Relaxed structures from a DFT study of these cases:
- an O vacancy with added H near the interface of nitrided SiO2 on the polar faces of 4H-SiC
- an O vacancy near the interface of nitrided SiO2 on the polar faces of 4H-SiC

They can include metastable forms and reference structures, such as a clean host or a free molecule. Learned potentials proposed many of the starting structures, and made any amorphous part.

A periodic cell (C83H4N13O61Si122, net moment 1 μB), relaxed in r2SCAN:
283
Lattice="11.0972 0 0 -0.4268 11.089 0 -0.4669 -0.38 26.8402" pbc="T T T"
C 7.993 0.71 0.535
C 2.035 2.063 0.707
C 6.347 6.521 0.744
C 3.296 7.293 0.68
C 0.217 7.952 0.667
C 10.139 2.941 0.787
N 5.012 1.386 0.912
C 1.227 5.064 0.858
N 8.382 8.794 0.872
N 5.412 9.575 0.854
N 2.457 10.257 0.931
N 10.551 10.978 0.887
N 7.103 3.616 0.957
N 4.201 4.292 0.963
N 9.26 5.83 0.99
Si 7.111 10.016 1.241
Si 9.736 1.141 1.3
Si 6.688 1.911 1.339
Si 5.035 7.861 1.268
Si 2.002 8.558 1.315
Si 10.054 9.295 1.279
Si 4.146 10.767 1.35
Si 1.584 0.331 1.353
Si 3.765 2.596 1.352
Si 0.773 3.338 1.416
Si 8.786 4.143 1.415
Si 5.85 4.785 1.425
Si 2.954 5.523 1.419
Si 8.057 7.083 1.387
Si -0.149 6.256 1.452
C 1.584 0.389 3.24
C 9.69 1.144 3.203
C 6.716 1.869 3.23
C 3.719 2.603 3.248
C 5 7.785 3.185
C 1.998 8.508 3.214
C 10.132 9.249 3.195
C 7.135 10.04 3.171
C 4.148 10.745 3.237
C 0.752 3.345 3.281
C 8.838 4.099 3.284
C 5.862 4.84 3.29
C 2.89 5.576 3.284
C -0.113 6.299 3.303
C 7.987 7.068 3.263
Si 6.705 8.31 3.845
Si 3.716 9.018 3.849
Si 8.844 10.498 3.832
Si 6.282 0.153 3.865
Si 3.293 0.882 3.88
Si 0.306 1.616 3.874
Si 8.413 2.365 3.876
Si 5.432 3.102 3.887
Si 2.46 3.841 3.901
Si 10.553 4.574 3.909
Si 7.563 5.341 3.907
Si 4.59 6.076 3.893
Si 1.598 6.799 3.894
Si 9.696 7.551 3.891
Si 0.728 9.749 3.86
C 8.841 10.496 5.74
C 6.28 0.155 5.767
C 3.294 0.89 5.774
C 0.305 1.624 5.766
C 8.416 2.368 5.77
C 5.436 3.111 5.776
C 2.452 3.852 5.784
C 10.553 4.587 5.788
C 7.562 5.342 5.788
C 4.585 6.081 5.78
C 1.592 6.809 5.784
C 9.692 7.554 5.778
C 6.699 8.3 5.754
C 3.715 9.021 5.758
C 0.731 9.753 5.76
Si 1.585 0.388 6.385
Si 9.694 1.128 6.379
Si 6.711 1.877 6.401
Si 3.731 2.618 6.397
Si 0.74 3.353 6.394
Si 8.838 4.103 6.391
Si 5.856 4.843 6.405
Si 2.88 5.582 6.402
Si -0.123 6.323 6.395
Si 7.982 7.069 6.401
Si 4.998 7.803 6.402
Si 2.012 8.531 6.408
Si 10.121 9.276 6.396
Si 7.132 10.016 6.39
Si 4.145 10.746 6.397
C 1.587 0.388 8.267
C 9.693 1.128 8.26
C 6.708 1.886 8.291
C 3.734 2.627 8.275
C 0.739 3.36 8.276
C 8.831 4.114 8.264
C 5.849 4.847 8.294
C 2.88 5.586 8.282
C -0.129 6.334 8.272
C 7.982 7.071 8.294
C 4.995 7.802 8.296
C 2.009 8.535 8.308
C 10.122 9.284 8.292
C 7.129 10.018 8.287
C 4.142 10.749 8.295
Si -0.114 -0.081 8.922
Si 7.989 0.653 8.918
Si 4.996 1.389 8.921
Si 2.036 2.103 8.876
Si 10.096 2.863 8.852
Si 7.133 3.62 8.917
Si 4.146 4.351 8.934
Si 1.165 5.12 8.878
Si 9.27 5.834 8.913
Si 6.274 6.573 8.93
Si 3.29 7.304 8.945
Si 0.295 8.047 8.939
Si 8.415 8.798 8.926
Si 5.423 9.52 8.934
Si 2.432 10.26 8.942
C 2.043 2.097 10.739
C 10.087 2.867 10.703
C 1.164 5.136 10.741
C -0.108 -0.068 10.829
C 7.989 0.664 10.817
C 4.987 1.394 10.813
C 7.138 3.632 10.809
C 4.146 4.358 10.844
C 9.273 5.841 10.811
C 6.275 6.577 10.828
C 8.416 8.811 10.822
C 5.416 9.514 10.837
C 3.28 7.301 10.855
C 0.281 8.049 10.85
C 2.425 10.258 10.857
Si 0.732 3.364 11.144
Si 9.708 1.178 11.427
Si 6.696 1.907 11.411
Si 8.867 4.104 11.412
Si 7.99 7.081 11.427
Si 7.122 10.032 11.445
Si 1.589 0.424 11.495
Si 3.704 2.63 11.451
Si 5.864 4.854 11.465
Si 2.844 5.571 11.48
Si -0.122 6.31 11.477
Si 4.986 7.783 11.487
Si 1.985 8.527 11.483
Si 10.119 9.312 11.471
Si 4.141 10.756 11.455
C 0.731 3.36 12.87
C 9.731 1.203 13.334
C 6.657 1.92 13.27
C 8.905 4.111 13.319
C 7.995 7.096 13.296
C 7.114 10.048 13.334
C 4.141 10.746 13.35
C 3.684 2.646 13.364
C 5.902 4.866 13.382
C 2.822 5.537 13.42
C -0.13 6.291 13.435
C 4.966 7.757 13.414
C 1.967 8.52 13.372
C 10.111 9.348 13.385
C 1.592 0.448 13.493
Si 6.268 0.206 13.929
Si 0.359 1.872 13.898
Si 8.383 2.405 13.85
Si 2.209 3.771 13.883
Si -0.379 4.422 13.886
Si 7.659 5.368 13.913
Si 3.682 9.018 13.934
Si 8.804 10.594 13.945
Si 3.337 0.921 14.001
Si 5.419 3.164 13.976
Si 9.672 7.619 13.957
Si 6.697 8.303 13.966
Si 4.548 5.995 14.051
Si 1.565 6.767 14.078
Si 0.715 9.775 14.077
C 0.725 3.337 15.192
H 6.712 8.301 15.448
O 7.941 5.475 15.534
O 3.649 1.006 15.626
O 3.478 8.972 15.561
O 8.577 10.78 15.579
N 6.326 0.479 15.656
N 5.398 3.138 15.742
O 4.538 5.7 15.694
N 9.49 7.809 15.673
N 0.728 9.454 15.831
N 1.626 6.821 15.861
Si 5.074 1.499 16.278
H 0.714 3.316 16.282
Si 2.128 8.462 16.308
Si 7.9 0.625 16.369
Si 8.966 6.353 16.432
H 8.426 2.001 16.479
Si 5 4.515 16.729
O 10.336 5.47 16.694
Si -0.633 8.801 16.711
Si 0.599 6.271 17.167
O 6.104 5.193 17.713
O 0.022 7.697 17.723
O 3.911 3.922 17.825
O 8.198 6.796 17.758
O 2.588 8.44 17.839
O 7.651 0.136 17.857
O 4.932 1.527 17.897
O 9.745 9.692 17.86
O 1.144 5.643 18.584
Si 6.876 6.334 18.554
Si 4.003 2.577 18.746
O 0.303 0.617 18.848
O 5.968 7.649 18.823
O 2.53 1.954 18.969
Si 10.019 10.45 19.259
Si 7.571 0.193 19.441
Si 2.442 8.813 19.392
O 2.113 10.397 19.438
Si 1.741 0.713 19.598
O 5.958 10.235 19.787
O 9.046 -0.246 19.907
O 7.452 5.718 19.922
Si 0.667 6.332 20.016
Si 5.475 8.693 19.96
O 7.422 1.69 20.055
O 10.132 6.154 20.119
O 1.371 7.806 20.084
O 3.877 8.62 20.094
O 4.625 2.786 20.214
O -0.342 9.773 20.574
Si 8.805 5.456 20.767
O 8.945 3.828 20.887
O 1.411 0.851 21.196
Si 7.919 2.634 21.3
O 1.202 5.611 21.372
O 6.109 8.21 21.364
Si 5.132 2.582 21.732
Si 0.219 10.643 21.847
O 6.563 3.332 21.869
O 5.444 1.039 22.152
O 8.554 6.116 22.215
O 7.605 10.259 22.182
O 8.61 1.713 22.442
Si 6.578 9.096 22.623
O 4.001 3.097 22.748
O 10.518 -0.025 22.791
O 1.282 9.882 22.805
Si 8.952 0.225 22.986
Si 1.302 5.757 22.976
O 5.322 9.801 23.344
O 2.346 6.905 23.424
O 1.84 4.351 23.534
Si 7.729 6.539 23.52
Si 5.285 0.238 23.552
O 7.331 8.094 23.599
O 6.399 5.626 23.664
O -0.092 6.108 23.708
O 3.72 0.225 23.87
Si 3.189 3.635 24.028
Si 2.053 10.339 24.162
O 8.586 -0.03 24.56
O 4.598 7.28 24.649
O 6.133 0.907 24.781
O 4.194 4.648 24.787
Si 5.296 5.824 24.818
O 8.644 6.42 24.823
Si 3.004 7.501 24.767
O 2.606 9.04 24.923
O 1.52 0.098 25.138
O 2.65 2.506 25.053
Si 10.158 6.016 25.086
O -0.049 2.106 25.195
O 8.296 2.354 25.319
Si 7.602 0.866 25.5
O 10.058 4.433 25.456
Si 1.432 1.626 25.674
Si 9.758 2.886 25.808
O 2.544 6.688 26.104
O -0.278 7.14 26.096
O 6.128 5.858 26.196
H 0.812 4.686 26.609

A periodic cell (C83H4N13O61Si122, net moment 1 μB), relaxed in r2SCAN:
283
Lattice="11.0972 0 0 -0.4268 11.089 0 -0.4669 -0.38 26.8402" pbc="T T T"
C 7.988 0.704 0.544
C 2.028 2.061 0.718
C 3.288 7.291 0.698
C 0.209 7.95 0.691
C 10.13 2.942 0.799
C 6.342 6.518 0.761
N 5.006 1.379 0.928
C 1.216 5.06 0.868
N 8.376 8.788 0.892
N 5.407 9.568 0.871
N 2.451 10.252 0.945
N 10.545 10.973 0.901
N 7.096 3.61 0.975
N 4.194 4.286 0.977
N 9.251 5.826 1.011
Si 9.73 1.137 1.311
Si 5.029 7.855 1.286
Si 1.995 8.553 1.337
Si 10.047 9.291 1.301
Si 7.105 10.01 1.258
Si 1.578 0.326 1.365
Si 6.682 1.904 1.354
Si 3.759 2.59 1.368
Si 0.765 3.334 1.429
Si 8.778 4.138 1.435
Si 5.843 4.779 1.441
Si 2.946 5.517 1.43
Si 8.05 7.078 1.409
Si 4.14 10.76 1.367
Si -0.157 6.252 1.471
C 9.684 1.135 3.217
C 6.711 1.858 3.246
C 4.995 7.775 3.203
C 1.994 8.499 3.234
C 10.127 9.241 3.215
C 7.13 10.031 3.189
C 1.579 0.38 3.255
C 3.714 2.593 3.264
C 0.747 3.335 3.296
C 8.832 4.089 3.303
C 5.857 4.83 3.307
C 2.884 5.565 3.298
C -0.118 6.289 3.321
C 7.981 7.059 3.284
C 4.143 10.735 3.254
Si 6.277 0.142 3.883
Si 3.288 0.871 3.897
Si 0.3 1.606 3.889
Si 8.408 2.354 3.894
Si 5.428 3.091 3.904
Si 2.455 3.83 3.918
Si 10.548 4.562 3.926
Si 7.558 5.33 3.926
Si 4.584 6.064 3.909
Si 1.593 6.788 3.911
Si 9.691 7.541 3.91
Si 6.7 8.3 3.864
Si 3.711 9.008 3.868
Si 0.723 9.74 3.878
Si 8.838 10.489 3.85
C 6.276 0.14 5.786
C 3.29 0.874 5.793
C 0.3 1.608 5.782
C 8.413 2.352 5.788
C 5.433 3.094 5.794
C 2.449 3.835 5.802
C 10.55 4.57 5.806
C 7.559 5.326 5.807
C 4.582 6.065 5.797
C 1.59 6.792 5.801
C 9.69 7.539 5.797
C 6.696 8.286 5.774
C 3.712 9.006 5.777
C 0.728 9.738 5.777
C 8.836 10.482 5.758
Si 1.58 0.372 6.404
Si 9.69 1.111 6.399
Si 6.708 1.86 6.422
Si 3.729 2.601 6.417
Si 0.736 3.336 6.413
Si 8.834 4.085 6.411
Si 5.853 4.825 6.425
Si 2.877 5.564 6.419
Si -0.126 6.306 6.412
Si 7.979 7.053 6.419
Si 4.995 7.786 6.42
Si 2.009 8.515 6.424
Si 10.118 9.261 6.415
Si 7.129 10.002 6.411
Si 4.142 10.731 6.418
C 1.582 0.367 8.287
C 9.689 1.106 8.28
C 6.708 1.863 8.314
C 3.735 2.604 8.298
C 0.737 3.337 8.295
C 8.829 4.09 8.285
C 5.849 4.823 8.314
C 2.879 5.564 8.299
C -0.13 6.311 8.287
C 7.98 7.049 8.311
C 4.993 7.78 8.314
C 2.007 8.514 8.323
C 10.12 9.265 8.312
C 7.127 10 8.309
C 4.14 10.731 8.318
Si -0.12 -0.099 8.947
Si 7.988 0.634 8.948
Si 2.036 2.081 8.896
Si 10.095 2.837 8.876
Si 7.131 3.593 8.943
Si 1.164 5.096 8.895
Si 9.269 5.811 8.929
Si 6.273 6.548 8.948
Si 8.412 8.775 8.944
Si 5.001 1.369 8.951
Si 4.145 4.329 8.954
Si 3.289 7.281 8.96
Si 0.293 8.025 8.952
Si 5.42 9.497 8.952
Si 2.429 10.238 8.959
C 10.087 2.835 10.726
C 2.047 2.07 10.758
C 7.138 3.598 10.837
C 1.166 5.106 10.757
C 9.274 5.811 10.823
C 6.275 6.546 10.845
C 8.413 8.783 10.838
C -0.116 -0.088 10.863
C 7.99 0.639 10.855
C 4.999 1.37 10.853
C 4.147 4.33 10.864
C 3.28 7.272 10.868
C 0.281 8.021 10.86
C 5.413 9.486 10.854
C 2.421 10.232 10.87
Si 0.733 3.334 11.162
Si 8.869 4.075 11.429
Si 7.991 7.05 11.439
Si 1.589 0.397 11.514
Si 9.704 1.155 11.48
Si 6.707 1.88 11.474
Si 3.706 2.603 11.476
Si 5.866 4.821 11.488
Si 2.845 5.542 11.497
Si -0.121 6.28 11.487
Si 4.986 7.752 11.501
Si 1.984 8.498 11.493
Si 10.119 9.28 11.481
Si 7.119 10.001 11.465
Si 4.136 10.728 11.47
C 0.736 3.322 12.888
C 8.907 4.064 13.312
C 7.999 7.058 13.305
C 9.723 1.175 13.421
C 6.681 1.885 13.36
C 3.687 2.614 13.39
C 5.906 4.827 13.405
C 2.826 5.504 13.437
C -0.124 6.254 13.441
C 4.967 7.72 13.426
C 1.966 8.485 13.38
C 10.115 9.303 13.385
C 7.108 10.007 13.352
C 4.128 10.711 13.357
C 1.59 0.416 13.505
Si 0.365 1.84 13.927
Si 2.21 3.74 13.904
Si -0.384 4.386 13.889
Si 7.674 5.325 13.917
Si 3.681 8.983 13.939
Si 6.244 0.151 13.953
Si 3.328 0.888 14.018
Si 8.399 2.384 14.019
Si 5.422 3.124 14.011
Si 9.68 7.576 13.96
Si 6.699 8.257 13.978
Si 8.809 10.528 13.965
Si 4.554 5.957 14.065
Si 1.567 6.733 14.088
Si 0.715 9.742 14.079
C 0.73 3.309 15.21
H 8.45 2.777 15.467
O 7.966 5.435 15.537
H 6.715 8.245 15.46
O 3.613 0.979 15.648
O 3.48 8.946 15.563
O 8.595 10.531 15.632
N 6.221 0.297 15.722
O 4.558 5.653 15.706
N 9.518 7.753 15.673
N 5.408 3.072 15.777
N 0.727 9.431 15.83
N 1.633 6.796 15.869
Si 7.884 0.542 16.129
Si 5.041 1.434 16.317
H 0.719 3.293 16.299
Si 2.125 8.441 16.302
Si 8.998 6.304 16.434
Si 5.027 4.476 16.745
O 10.366 5.429 16.723
Si -0.633 8.772 16.706
Si 0.616 6.254 17.187
O 7.925 0.86 17.697
O 6.137 5.156 17.725
O 0.032 7.682 17.73
O 3.921 3.922 17.836
O 8.23 6.76 17.753
O 2.588 8.429 17.828
O 4.896 1.499 17.934
O 9.752 9.664 17.859
Si 6.88 6.348 18.524
O 1.171 5.661 18.616
O 5.956 7.674 18.671
O 0.283 0.643 18.817
Si 3.987 2.584 18.762
O 2.5 1.996 18.96
Si 7.621 0.404 19.223
Si 10.006 10.473 19.226
O 6.042 10.343 19.274
Si 2.471 8.861 19.364
O 2.077 10.428 19.386
Si 1.717 0.743 19.569
Si 5.543 8.845 19.716
O 9 -0.197 19.772
O 7.436 5.831 19.944
Si 0.688 6.383 20.029
O 3.956 8.789 19.986
O 7.396 1.759 20.074
O 10.145 6.224 20.118
O 1.435 7.846 20.102
O 4.603 2.804 20.229
O -0.396 9.82 20.575
Si 8.81 5.519 20.745
O 8.929 3.888 20.823
O 6.237 8.462 21.116
O 1.409 0.875 21.168
Si 7.912 2.71 21.297
O 1.194 5.657 21.393
Si 5.13 2.619 21.741
Si 0.204 10.687 21.835
O 6.55 3.393 21.871
O 5.456 1.077 22.148
O 7.621 10.41 22.14
O 8.582 6.1 22.227
O 8.633 1.83 22.455
Si 6.617 9.203 22.485
O 10.53 0.071 22.785
O 4.001 3.119 22.767
O 1.258 9.912 22.794
Si 8.966 0.334 22.986
Si 1.299 5.783 22.997
O 5.329 9.814 23.24
O 2.354 6.922 23.444
O 7.337 8.145 23.425
Si 5.288 0.239 23.525
O 1.839 4.372 23.544
Si 7.733 6.595 23.488
O 6.399 5.693 23.671
O -0.091 6.128 23.737
O 3.724 0.225 23.848
Si 3.19 3.664 24.044
Si 2.04 10.361 24.15
O 8.608 0.017 24.551
O 4.596 7.32 24.693
O 6.133 0.873 24.776
O 4.198 4.686 24.79
Si 5.3 5.863 24.833
O 8.638 6.538 24.806
Si 2.998 7.527 24.789
O 2.58 9.063 24.922
O 1.515 0.135 25.123
O 2.652 2.536 25.072
Si 10.128 6.053 25.096
O -0.051 2.16 25.21
O 8.273 2.368 25.343
Si 7.597 0.868 25.507
O 9.982 4.47 25.461
Si 1.427 1.654 25.682
Si 9.736 2.912 25.821
O 2.53 6.709 26.12
O -0.288 7.147 26.121
O 6.135 5.867 26.211
H 0.793 4.687 26.618

A periodic cell (C83H4N13O61Si122, charge -1), relaxed in r2SCAN:
283
Lattice="11.0972 0 0 -0.4268 11.089 0 -0.4669 -0.38 26.8402" pbc="T T T"
C 7.983 0.701 0.541
C 2.023 2.058 0.718
C 3.281 7.289 0.702
C 0.202 7.947 0.697
C 10.124 2.94 0.802
C 6.335 6.514 0.765
N 5.001 1.374 0.93
C 1.209 5.057 0.869
N 8.37 8.783 0.895
N 5.401 9.563 0.874
N 2.445 10.247 0.947
N 10.539 10.968 0.903
N 7.09 3.606 0.977
N 4.189 4.282 0.979
N 9.244 5.822 1.014
Si 9.724 1.133 1.315
Si 5.022 7.851 1.294
Si 1.989 8.549 1.344
Si 10.041 9.287 1.31
Si 7.1 10.005 1.263
Si 1.573 0.322 1.369
Si 6.677 1.899 1.358
Si 3.754 2.586 1.374
Si 0.759 3.33 1.434
Si 8.771 4.133 1.443
Si 5.837 4.774 1.447
Si 2.939 5.513 1.435
Si 8.043 7.074 1.417
Si 4.134 10.755 1.373
Si -0.164 6.248 1.477
C 9.679 1.13 3.218
C 6.706 1.852 3.248
C 4.989 7.769 3.207
C 1.987 8.493 3.238
C 10.121 9.236 3.22
C 7.125 10.026 3.192
C 1.573 0.375 3.257
C 3.708 2.587 3.267
C 0.741 3.33 3.299
C 8.827 4.084 3.306
C 5.852 4.824 3.31
C 2.878 5.56 3.3
C -0.124 6.283 3.325
C 7.976 7.053 3.288
C 4.137 10.729 3.257
Si 6.272 0.136 3.89
Si 3.282 0.865 3.904
Si 0.295 1.6 3.897
Si 8.403 2.348 3.901
Si 5.423 3.084 3.911
Si 2.449 3.824 3.925
Si 10.543 4.556 3.935
Si 7.553 5.324 3.935
Si 4.579 6.058 3.917
Si 1.587 6.782 3.92
Si 9.686 7.535 3.919
Si 6.695 8.294 3.873
Si 3.706 9.002 3.876
Si 0.717 9.735 3.887
Si 8.833 10.484 3.859
C 6.272 0.131 5.788
C 3.285 0.866 5.795
C 0.295 1.601 5.786
C 8.408 2.344 5.791
C 5.429 3.086 5.796
C 2.443 3.827 5.805
C 10.545 4.562 5.81
C 7.554 5.318 5.811
C 4.576 6.056 5.801
C 1.584 6.784 5.805
C 9.685 7.532 5.802
C 6.691 8.278 5.778
C 3.707 8.997 5.78
C 0.723 9.731 5.781
C 8.832 10.475 5.763
Si 1.576 0.364 6.415
Si 9.685 1.104 6.412
Si 6.704 1.852 6.431
Si 3.724 2.593 6.426
Si 0.73 3.328 6.425
Si 8.83 4.076 6.423
Si 5.848 4.817 6.435
Si 2.871 5.556 6.429
Si -0.131 6.297 6.425
Si 7.975 7.044 6.432
Si 4.991 7.778 6.43
Si 2.003 8.507 6.434
Si 10.114 9.253 6.427
Si 7.125 9.994 6.422
Si 4.137 10.723 6.426
C 1.578 0.359 8.291
C 9.685 1.098 8.287
C 6.704 1.853 8.314
C 3.73 2.595 8.299
C 0.731 3.328 8.3
C 8.824 4.079 8.291
C 5.845 4.813 8.317
C 2.873 5.554 8.303
C -0.136 6.3 8.296
C 7.978 7.038 8.319
C 4.99 7.771 8.316
C 2.002 8.504 8.326
C 10.116 9.255 8.318
C 7.125 9.99 8.312
C 4.136 10.719 8.317
Si 2.031 2.073 8.908
Si 10.088 2.828 8.896
Si 1.159 5.085 8.909
Si -0.124 -0.109 8.962
Si 7.985 0.626 8.964
Si 4.998 1.359 8.959
Si 7.126 3.581 8.955
Si 4.141 4.319 8.962
Si 9.264 5.796 8.95
Si 6.269 6.538 8.958
Si 3.285 7.272 8.968
Si 0.288 8.013 8.967
Si 8.408 8.765 8.957
Si 5.418 9.489 8.961
Si 2.425 10.228 8.967
C 10.078 2.826 10.742
C 4.997 1.357 10.845
C 2.042 2.062 10.765
C 7.129 3.586 10.836
C 1.161 5.093 10.767
C 9.266 5.79 10.841
C 6.272 6.536 10.848
C 8.411 8.771 10.845
C -0.118 -0.099 10.866
C 7.989 0.631 10.858
C 4.144 4.32 10.863
C 3.278 7.262 10.869
C 0.276 8.005 10.869
C 5.413 9.477 10.856
C 2.418 10.22 10.871
Si 0.723 3.322 11.187
Si 1.586 0.387 11.524
Si 9.7 1.147 11.51
Si 6.709 1.872 11.504
Si 3.71 2.59 11.48
Si 8.846 4.05 11.476
Si 5.864 4.808 11.494
Si 2.843 5.531 11.503
Si -0.129 6.259 11.51
Si 7.989 7.037 11.454
Si 4.986 7.744 11.506
Si 1.981 8.485 11.499
Si 10.116 9.271 11.495
Si 7.12 9.997 11.479
Si 4.136 10.721 11.473
C 0.731 3.313 12.91
C 7.994 7.05 13.316
C 9.761 1.147 13.41
C 6.689 1.88 13.352
C 3.696 2.605 13.38
C 8.874 4.034 13.355
C 5.901 4.821 13.402
C 2.83 5.497 13.432
C 4.97 7.715 13.425
C 1.966 8.47 13.382
C 10.116 9.288 13.396
C 7.11 10.006 13.358
C 4.127 10.697 13.354
C 1.605 0.401 13.504
C -0.13 6.229 13.458
Si 6.24 0.163 13.95
Si 0.378 1.825 13.945
Si 2.23 3.728 13.908
Si -0.405 4.337 13.948
Si 7.67 5.305 13.921
Si 3.683 8.975 13.936
Si 3.336 0.882 14.014
Si 5.444 3.101 13.992
Si 9.679 7.561 13.962
Si 6.702 8.261 13.985
Si 8.816 10.536 13.98
Si 4.557 5.951 14.057
Si 1.562 6.712 14.086
Si 0.717 9.733 14.076
Si 8.516 2.32 14.28
C 0.834 3.301 15.225
H 9.468 2.902 15.372
H 6.708 8.244 15.466
O 3.612 0.979 15.645
O 7.941 5.435 15.552
O 3.482 8.932 15.561
O 8.572 10.636 15.627
N 6.232 0.32 15.709
O 4.563 5.665 15.703
N 9.511 7.748 15.678
N 5.412 3.078 15.77
N 0.73 9.419 15.829
N 1.631 6.783 15.87
Si 7.903 0.771 16.025
Si 5.052 1.43 16.297
H 0.835 3.276 16.316
Si 2.126 8.427 16.291
Si 8.987 6.296 16.433
Si 5.028 4.479 16.729
O 10.358 5.424 16.726
Si -0.633 8.765 16.702
Si 0.61 6.247 17.181
O 7.922 1 17.637
O 6.124 5.164 17.733
O 0.03 7.676 17.732
O 3.917 3.934 17.826
O 8.234 6.753 17.763
O 2.588 8.411 17.821
O 9.758 9.664 17.849
O 4.893 1.506 17.921
Si 6.868 6.364 18.513
O 1.163 5.663 18.621
O 5.949 7.696 18.639
Si 3.982 2.59 18.735
O 0.268 0.669 18.801
O 2.491 2.005 18.932
Si 7.607 0.466 19.122
O 6.04 10.383 19.188
Si 9.982 10.503 19.198
Si 2.468 8.871 19.344
O 2.048 10.431 19.353
Si 1.707 0.756 19.537
O 8.97 -0.15 19.707
Si 5.546 8.896 19.655
O 7.36 1.776 20.049
O 7.413 5.872 19.953
Si 0.678 6.401 20.02
O 3.96 8.835 19.958
O 10.134 6.244 20.119
O 1.436 7.86 20.104
O 4.574 2.805 20.219
O -0.436 9.858 20.567
Si 8.795 5.532 20.728
O 8.908 3.899 20.784
O 1.418 0.89 21.143
O 6.246 8.522 21.06
Si 7.889 2.724 21.261
O 1.179 5.674 21.391
Si 5.116 2.63 21.723
O 6.532 3.411 21.849
Si 0.194 10.719 21.814
O 5.451 1.093 22.143
O 7.658 10.416 22.121
O 8.581 6.074 22.23
O 8.608 1.853 22.433
Si 6.632 9.224 22.441
O 10.539 0.134 22.777
O 3.994 3.128 22.762
O 1.24 9.932 22.779
Si 8.968 0.365 22.968
Si 1.287 5.789 22.992
O 5.352 9.831 23.219
O 2.349 6.921 23.444
O 7.33 8.142 23.373
Si 5.29 0.246 23.513
O 1.827 4.375 23.535
Si 7.726 6.595 23.473
O 6.389 5.7 23.673
O -0.097 6.134 23.742
O 3.725 0.218 23.837
Si 3.181 3.671 24.036
Si 2.03 10.368 24.134
O 8.605 0.038 24.533
O 4.587 7.33 24.698
O 6.126 0.877 24.774
O 4.184 4.697 24.785
Si 5.29 5.871 24.835
O 8.628 6.557 24.797
Si 2.987 7.532 24.789
O 2.56 9.067 24.908
O 1.513 0.144 25.113
O 2.646 2.543 25.067
Si 10.114 6.061 25.096
O -0.055 2.172 25.214
O 8.265 2.375 25.346
Si 7.593 0.873 25.502
O 9.964 4.478 25.461
Si 1.423 1.66 25.682
Si 9.728 2.918 25.826
O 2.52 6.717 26.122
O -0.3 7.149 26.125
O 6.124 5.868 26.213
H 0.785 4.685 26.619
